Relaxed crystal structures

TiSi2O5 (Immm), relaxed in r2SCAN+U:
{"group": "Immm", "cell": {"a": 2.8, "b": 7.88, "c": 19.771}, "sites": [["Ti", "4g", 0, 0.1832, 0], ["Si", "8l", 0, 0.2026, 0.3501], ["O", "4i", 0, 0, 0.3402], ["O", "8l", 0, 0.2241, 0.1814], ["O", "8l", 0, 0.2491, 0.4304]]}

TiSi2O5 (P1), relaxed in r2SCAN+U:
{"group": "P1", "cell": {"a": 4.947, "b": 4.977, "c": 10.417, "alpha": 76.61, "beta": 77.14, "gamma": 60.21}, "sites": [["Ti", "1a", 0, 0, 0], ["Ti", "1a", 0.3449, 0.3102, 0.0001], ["Si", "1a", 0.5048, 0.4933, 0.4867], ["Si", "1a", 0.6181, 0.5985, 0.1683], ["Si", "1a", 0.7341, 0.7126, 0.829], ["Si", "1a", 0.804, 0.7911, 0.5973], ["O", "1a", 0.0281, 0.6926, 0.8883], ["O", "1a", 0.1534, 0.5425, 0.5403], ["O", "1a", 0.3264, 0.6191, 0.1073], ["O", "1a", 0.4054, 0.009, 0.8856], ["O", "1a", 0.5524, 0.743, 0.5413], ["O", "1a", 0.5546, 0.5451, 0.3273], ["O", "1a", 0.6416, 0.9242, 0.116], ["O", "1a", 0.7206, 0.3783, 0.8855], ["O", "1a", 0.7543, 0.1431, 0.5417], ["O", "1a", 0.9495, 0.308, 0.116]]}

TiSi2O5 (C2/m), relaxed in r2SCAN+U:
{"group": "C2/m", "cell": {"a": 5.388, "b": 8.953, "c": 10.215, "beta": 98.3}, "sites": [["Ti", "4e", 0.25, 0.25, 0], ["Si", "8j", 0.0839, 0.3277, 0.3019], ["O", "8j", 0.0384, 0.3116, 0.1411], ["O", "4i", 0.1146, 0.5, 0.3458], ["O", "8j", 0.3416, 0.2409, 0.3581]]}

TiSi2O5 (P1), relaxed in r2SCAN+U:
{"group": "P1", "cell": {"a": 5.066, "b": 5.079, "c": 49.628, "alpha": 89.76, "beta": 89.25, "gamma": 60.11}, "sites": [["Ti", "1a", 0, 0, 0], ["Ti", "1a", 0.0012, 0.0005, 0.1468], ["Ti", "1a", 0.0191, 0.9978, 0.0579], ["Ti", "1a", 0.3427, 0.3263, 0.0957], ["Ti", "1a", 0.3442, 0.3412, 0.0097], ["Ti", "1a", 0.3462, 0.3372, 0.1525], ["Ti", "1a", 0.3594, 0.3149, 0.9534], ["Ti", "1a", 0.6631, 0.6708, 0.0478], ["Ti", "1a", 0.6797, 0.6603, 0.9589], ["Ti", "1a", 0.6873, 0.662, 0.1059], ["Si", "1a", 0.0067, 0.9167, 0.4882], ["Si", "1a", 0.0215, 0.981, 0.9238], ["Si", "1a", 0.0212, 0.9934, 0.5343], ["Si", "1a", 0.0502, 0.9325, 0.2674], ["Si", "1a", 0.0669, 0.9968, 0.7711], ["Si", "1a", 0.269, 0.3536, 0.335], ["Si", "1a", 0.2896, 0.3362, 0.8386], ["Si", "1a", 0.3301, 0.3447, 0.398], ["Si", "1a", 0.3555, 0.3256, 0.5559], ["Si", "1a", 0.3923, 0.3363, 0.7926], ["Si", "1a", 0.4129, 0.2732, 0.6189], ["Si", "1a", 0.6296, 0.6257, 0.6863], ["Si", "1a", 0.6643, 0.6767, 0.4197], ["Si", "1a", 0.6717, 0.5849, 0.4657], ["Si", "1a", 0.6752, 0.6622, 0.182], ["Si", "1a", 0.7232, 0.5991, 0.2458], ["Si", "1a", 0.7388, 0.6122, 0.6405], ["Si", "1a", 0.9427, 0.0196, 0.3133], ["Si", "1a", 0.9541, 0.9985, 0.8601], ["Si", "1a", 0.9557, 0.9649, 0.708], ["O", "1a", 0.0091, 0.6824, 0.9344], ["O", "1a", 0.0091, 0.7068, 0.0299], ["O", "1a", 0.0117, 0.9805, 0.7395], ["O", "1a", 0.0146, 0.2786, 0.3242], ["O", "1a", 0.0302, 0.6675, 0.8496], ["O", "1a", 0.0314, 0.6427, 0.1246], ["O", "1a", 0.0324, 0.3449, 0.98], ["O", "1a", 0.0332, 0.9866, 0.8915], ["O", "1a", 0.1002, 0.3811, 0.6357], ["O", "1a", 0.1231, 0.6823, 0.551], ["O", "1a", 0.1463, 0.7113, 0.3305], ["O", "1a", 0.1601, 0.1038, 0.8431], ["O", "1a", 0.1888, 0.2328, 0.7753], ["O", "1a", 0.2565, 0.1176, 0.5391], ["O", "1a", 0.2687, 0.858, 0.6913], ["O", "1a", 0.309, 0.0122, 0.0269], ["O", "1a", 0.3209, 0.6674, 0.7818], ["O", "1a", 0.3258, 0.0381, 0.1253], ["O", "1a", 0.3268, 0.275, 0.3665], ["O", "1a", 0.3305, 0.9666, 0.9352], ["O", "1a", 0.338, 0.6574, 0.4768], ["O", "1a", 0.3529, 0.2523, 0.5874], ["O", "1a", 0.3551, 0.6251, 0.9814], ["O", "1a", 0.368, 0.668, 0.1709], ["O", "1a", 0.3725, 0.6562, 0.0786], ["O", "1a", 0.4115, 0.8057, 0.2625], ["O", "1a", 0.4309, 0.0352, 0.4146], ["O", "1a", 0.5382, 0.507, 0.6229], ["O", "1a", 0.5646, 0.4679, 0.4027], ["O", "1a", 0.5819, 0.1467, 0.3184], ["O", "1a", 0.5953, 0.2317, 0.8561], ["O", "1a", 0.6541, 0.3172, 0.1241], ["O", "1a", 0.6591, 0.0117, 0.9814], ["O", "1a", 0.6601, 0.6758, 0.2143], ["O", "1a", 0.6661, 0.9444, 0.6298], ["O", "1a", 0.6742, 0.9587, 0.0758], ["O", "1a", 0.6904, 0.25, 0.5458], ["O", "1a", 0.6902, 0.9586, 0.1707], ["O", "1a", 0.6983, 0.3187, 0.0298], ["O", "1a", 0.702, 0.2943, 0.6972], ["O", "1a", 0.7172, 0.2902, 0.9347], ["O", "1a", 0.753, 0.1022, 0.7876], ["O", "1a", 0.7675, 0.7987, 0.4825], ["O", "1a", 0.8316, 0.7308, 0.7037], ["O", "1a", 0.8469, 0.2417, 0.2503], ["O", "1a", 0.909, 0.2287, 0.4716], ["O", "1a", 0.9742, 0.3518, 0.1713], ["O", "1a", 0.9788, 0.6744, 0.2562], ["O", "1a", 0.9851, 0.3491, 0.0758], ["O", "1a", 0.9977, 0.6021, 0.4085]]}

Si4O7 (R-3), relaxed in r2SCAN+U:
{"group": "R-3", "cell": {"a": 5.036, "c": 23.233}, "sites": [["O", "3a", 0, 0, 0], ["Si", "6c", 0, 0, 0.069], ["Si", "6c", 0, 0, 0.4499], ["O", "18f", 0.667, 0.9226, 0.0923]]}

Si5O6 (P-4m2), relaxed in r2SCAN+U:
{"group": "P-4m2", "cell": {"a": 6.392, "c": 5.149}, "sites": [["Si", "1a", 0, 0, 0], ["Si", "4j", 0.257, 0, 0.3215], ["O", "2g", 0, 0.5, 0.764], ["O", "4i", 0.2075, 0.2075, 0.5]]}

TiSi2O5 (P1), relaxed in r2SCAN+U:
{"group": "P1", "cell": {"a": 5.079, "b": 5.082, "c": 40.59, "alpha": 89.82, "beta": 89.6, "gamma": 60.38}, "sites": [["Ti", "1a", 0, 0, 0], ["Ti", "1a", 0.001, 0.9826, 0.0727], ["Ti", "1a", 0.0065, 0.9809, 0.9272], ["Ti", "1a", 0.3402, 0.3291, 0.0305], ["Ti", "1a", 0.3454, 0.3253, 0.9695], ["Ti", "1a", 0.6666, 0.6658, 0], ["Ti", "1a", 0.6753, 0.6691, 0.0727], ["Ti", "1a", 0.6843, 0.6675, 0.9272], ["Si", "1a", 0.0609, 0.0051, 0.3174], ["Si", "1a", 0.0692, 0.9469, 0.6053], ["Si", "1a", 0.0753, 0.0065, 0.6821], ["Si", "1a", 0.3282, 0.3293, 0.1127], ["Si", "1a", 0.3344, 0.3882, 0.4204], ["Si", "1a", 0.3372, 0.2881, 0.4764], ["Si", "1a", 0.3404, 0.3941, 0.1904], ["Si", "1a", 0.3409, 0.3246, 0.8873], ["Si", "1a", 0.4083, 0.2649, 0.8095], ["Si", "1a", 0.6731, 0.6193, 0.5028], ["Si", "1a", 0.6749, 0.7253, 0.2157], ["Si", "1a", 0.7321, 0.6687, 0.2921], ["Si", "1a", 0.7393, 0.613, 0.5797], ["Si", "1a", 0.7412, 0.6702, 0.7075], ["Si", "1a", 0.7441, 0.5963, 0.7841], ["Si", "1a", 0.9981, 0.0585, 0.394], ["O", "1a", 0.0029, 0.3672, 0.4895], ["O", "1a", 0.0117, 0.6413, 0.2042], ["O", "1a", 0.0338, 0.3259, 0.0976], ["O", "1a", 0.044, 0.3211, 0.9022], ["O", "1a", 0.1038, 0.4631, 0.7885], ["O", "1a", 0.109, 0.7468, 0.4141], ["O", "1a", 0.2302, 0.1864, 0.3988], ["O", "1a", 0.321, 0.3237, 0.1522], ["O", "1a", 0.3281, 0.3444, 0.8478], ["O", "1a", 0.3345, 0.9466, 0.0372], ["O", "1a", 0.3357, 0.6245, 0.0983], ["O", "1a", 0.3394, 0.9454, 0.9627], ["O", "1a", 0.3484, 0.6145, 0.9031], ["O", "1a", 0.4207, 0.7873, 0.3126], ["O", "1a", 0.4267, 0.8165, 0.5995], ["O", "1a", 0.4344, 0.785, 0.6866], ["O", "1a", 0.4436, 0.4884, 0.498], ["O", "1a", 0.4571, 0.0849, 0.2111], ["O", "1a", 0.5449, 0.9061, 0.8044], ["O", "1a", 0.5628, 0.9285, 0.4822], ["O", "1a", 0.5647, 0.5322, 0.194], ["O", "1a", 0.629, 0.0303, 0.0986], ["O", "1a", 0.6427, 0.0209, 0.9001], ["O", "1a", 0.6614, 0.6599, 0.7457], ["O", "1a", 0.6623, 0.3471, 0.7977], ["O", "1a", 0.6684, 0.6416, 0.2538], ["O", "1a", 0.6705, 0.3087, 0.4079], ["O", "1a", 0.6828, 0.6915, 0.5411], ["O", "1a", 0.7189, 0.3319, 0.0382], ["O", "1a", 0.7241, 0.3305, 0.9619], ["O", "1a", 0.8669, 0.255, 0.5848], ["O", "1a", 0.8693, 0.894, 0.2956], ["O", "1a", 0.879, 0.8946, 0.7034], ["O", "1a", 0.9589, 0.7085, 0.0361], ["O", "1a", 0.9633, 0.7069, 0.9639], ["O", "1a", 0.9755, 0.9986, 0.3555], ["O", "1a", 0.9772, 0.3419, 0.3062], ["O", "1a", 0.9888, 0.6932, 0.5932], ["O", "1a", 0.9917, 0.0159, 0.6438], ["O", "1a", 0.9916, 0.3402, 0.6944]]}

TiSi2O5 (P-1), relaxed in r2SCAN+U:
{"group": "P-1", "cell": {"a": 4.963, "b": 4.966, "c": 39.757, "alpha": 89.64, "beta": 89.68, "gamma": 60.16}, "sites": [["Ti", "2i", 0.1321, 0.1935, 0.2828], ["Ti", "2i", 0.1587, 0.1584, 0.4276], ["Ti", "2i", 0.1784, 0.1493, 0.7172], ["Ti", "2i", 0.185, 0.1519, 0.5724], ["Si", "2i", 0.1199, 0.2074, 0.8653], ["Si", "2i", 0.1286, 0.1501, 0.9437], ["Si", "2i", 0.451, 0.5392, 0.8389], ["Si", "2i", 0.459, 0.4902, 0.9713], ["Si", "2i", 0.4761, 0.51, 0.3259], ["Si", "2i", 0.4774, 0.5051, 0.3845], ["Si", "2i", 0.477, 0.5279, 0.2402], ["Si", "2i", 0.4896, 0.5012, 0.4707], ["O", "2i", 0.161, 0.8227, 0.3118], ["O", "2i", 0.1666, 0.5041, 0.3994], ["O", "2i", 0.1683, 0.5191, 0.2536], ["O", "2i", 0.1729, 0.8108, 0.457], ["O", "2i", 0.1744, 0.4842, 0.8521], ["O", "2i", 0.181, 0.8201, 0.9573], ["O", "2i", 0.1996, 0.4986, 0.5452], ["O", "2i", 0.2076, 0.493, 0.6884], ["O", "2i", 0.2111, 0.8106, 0.6014], ["O", "2i", 0.2117, 0.1315, 0.9044], ["O", "2i", 0.2148, 0.7887, 0.7466], ["O", "2i", 0.2308, 0.5919, 0.0504], ["O", "2i", 0.2435, 0.6803, 0.1391], ["O", "2i", 0.3389, 0.9022, 0.8434], ["O", "2i", 0.3551, 0.2328, 0.9648], ["O", "2i", 0.4728, 0.5518, 0.2], ["O", "2i", 0.4736, 0.8201, 0.3987], ["O", "2i", 0.4758, 0.2004, 0.311], ["O", "2i", 0.4761, 0.8363, 0.2557], ["O", "2i", 0.4818, 0.1923, 0.4569]]}

TiSi2O5 (P1), relaxed in r2SCAN+U:
{"group": "P1", "cell": {"a": 5.093, "b": 8.646, "c": 22.702, "alpha": 82.74, "beta": 90.95, "gamma": 90.69}, "sites": [["Ti", "1a", 0.75, 0.6644, 0.7568], ["Ti", "1a", 0.2501, 0.1667, 0.7547], ["Ti", "1a", 0.7665, 0.001, 0.7414], ["Ti", "1a", 0.2679, 0.498, 0.7415], ["Ti", "1a", 0.257, 0.8654, 0.6478], ["Ti", "1a", 0.7531, 0.3663, 0.6446], ["Ti", "1a", 0.7685, 0.6936, 0.6342], ["Ti", "1a", 0.266, 0.199, 0.6303], ["Si", "1a", 0.0421, 0.0114, -0.0041], ["Si", "1a", 0.3714, 0.1258, 0.0485], ["Si", "1a", 0.3568, 0.8924, 0.9443], ["Si", "1a", 0.7187, 0.1661, 0.9455], ["Si", "1a", 0.7216, 0.8573, 0.0466], ["Si", "1a", 0.2201, 0.3698, 0.132], ["Si", "1a", 0.7467, 0.5494, 0.1306], ["Si", "1a", -0.0017, 0.421, 0.2448], ["Si", "1a", 0.7643, 0.2879, 0.3585], ["Si", "1a", 0.2424, 0.4815, 0.3586], ["Si", "1a", 0.7406, 0.9697, 0.4386], ["Si", "1a", 0.2374, 0.7458, 0.4388], ["Si", "1a", 0.2624, 0.8122, 0.8197], ["Si", "1a", 0.7653, 0.3137, 0.8206], ["Si", "1a", 0.7644, 0.0503, 0.5677], ["Si", "1a", 0.261, 0.5636, 0.5671], ["O", "1a", 0.5472, 0.2321, -0.0024], ["O", "1a", 0.537, 0.7889, -0.0048], ["O", "1a", 0.5482, 0.9798, 0.0784], ["O", "1a", 0.5352, 0.0403, 0.9146], ["O", "1a", 0.3029, 0.2199, 0.1026], ["O", "1a", 0.8052, 0.7216, 0.098], ["O", "1a", 0.277, 0.7907, 0.8917], ["O", "1a", 0.7888, 0.303, 0.8925], ["O", "1a", -0.0577, 0.4317, 0.1027], ["O", "1a", 0.4438, 0.5039, 0.1202], ["O", "1a", 0.1778, 0.3269, 0.2029], ["O", "1a", 0.818, 0.5407, 0.2009], ["O", "1a", 0.8144, 0.3022, 0.2874], ["O", "1a", 0.1832, 0.5143, 0.2875], ["O", "1a", 0.0063, 0.3737, 0.3892], ["O", "1a", 0.5053, 0.3813, 0.3718], ["O", "1a", 0.7449, 0.1046, 0.3824], ["O", "1a", 0.2623, 0.6488, 0.3828], ["O", "1a", -0.0316, 0.8431, 0.4356], ["O", "1a", 0.469, 0.8732, 0.4396], ["O", "1a", 0.7668, 0.0619, 0.4962], ["O", "1a", 0.2507, 0.6153, 0.4965], ["O", "1a", 0.9551, 0.8239, 0.7981], ["O", "1a", 0.4584, 0.3228, 0.7983], ["O", "1a", 0.4222, 0.9711, 0.7924], ["O", "1a", 0.9269, 0.4721, 0.7939], ["O", "1a", 0.3983, 0.6617, 0.7963], ["O", "1a", 0.9013, 0.1634, 0.7966], ["O", "1a", 0.0593, 0.6795, 0.6952], ["O", "1a", 0.5578, 0.1822, 0.6929], ["O", "1a", 0.6107, 0.8309, 0.6945], ["O", "1a", 0.1064, 0.3323, 0.6924], ["O", "1a", 0.5974, 0.5189, 0.6946], ["O", "1a", 0.0975, 0.0227, 0.6934], ["O", "1a", 0.4626, 0.0377, 0.5917], ["O", "1a", 0.9606, 0.541, 0.5914], ["O", "1a", 0.9088, 0.2031, 0.5911], ["O", "1a", 0.4123, 0.706, 0.5963], ["O", "1a", 0.9261, 0.8923, 0.5925], ["O", "1a", 0.4199, 0.4017, 0.5868]]}

TiSi2O5 (P1), relaxed in r2SCAN:
{"group": "P1", "cell": {"a": 4.948, "b": 4.903, "c": 10.486, "alpha": 75.91, "beta": 75.4, "gamma": 60.32}, "sites": [["Ti", "1a", 0.019, 0.001, 0], ["Ti", "1a", 0.3219, 0.3497, 0], ["Si", "1a", 0.5039, 0.4771, 0.4863], ["Si", "1a", 0.608, 0.6265, 0.1695], ["Si", "1a", 0.7341, 0.7256, 0.8277], ["Si", "1a", 0.8066, 0.7683, 0.5967], ["O", "1a", 0.0266, 0.7105, 0.8831], ["O", "1a", 0.1554, 0.507, 0.5395], ["O", "1a", 0.3159, 0.6416, 0.116], ["O", "1a", 0.4007, 0.0237, 0.8832], ["O", "1a", 0.5465, 0.7008, 0.5613], ["O", "1a", 0.5488, 0.587, 0.3286], ["O", "1a", 0.6304, 0.9578, 0.1087], ["O", "1a", 0.7108, 0.3925, 0.8917], ["O", "1a", 0.7629, 0.1144, 0.5204], ["O", "1a", 0.9394, 0.3297, 0.116]]}

TiSi2O5 (P-1), relaxed in r2SCAN:
{"group": "P-1", "cell": {"a": 5.019, "b": 7.744, "c": 15.628, "alpha": 97.79, "beta": 93.93, "gamma": 93.67}, "sites": [["Ti", "2i", 0.1456, 0.2784, 0.4363], ["Ti", "2i", 0.1923, 0.4696, 0.6139], ["Ti", "2i", 0.279, 0.6238, 0.4762], ["Si", "2i", 0.069, 0.3244, 0.2202], ["Si", "2i", 0.1312, 0.9361, 0.132], ["Si", "2i", 0.123, 0.8568, 0.3135], ["Si", "2i", 0.3415, 0.0369, 0.5972], ["Si", "2i", 0.4196, 0.2218, 0.953], ["Si", "2i", 0.4451, 0.5625, 0.8654], ["O", "2i", 0.0186, 0.6768, 0.6825], ["O", "2i", 0.0565, 0.1296, 0.1674], ["O", "2i", 0.1071, 0.1594, 0.9354], ["O", "2i", 0.1249, 0.6803, 0.3565], ["O", "2i", 0.1726, 0.0703, 0.6825], ["O", "2i", 0.1368, 0.5611, 0.8289], ["O", "2i", 0.1839, 0.8299, 0.2134], ["O", "2i", 0.1938, 0.8677, 0.5372], ["O", "2i", 0.349, 0.2193, 0.5541], ["O", "2i", 0.3705, 0.4122, 0.2142], ["O", "2i", 0.3493, 1.0026, 0.3697], ["O", "2i", 0.3989, 0.9347, 0.0804], ["O", "2i", 0.4765, 0.4149, 0.417], ["O", "2i", 0.483, 0.2835, 0.0551], ["O", "2i", 0.4912, 0.3801, 0.8995]]}
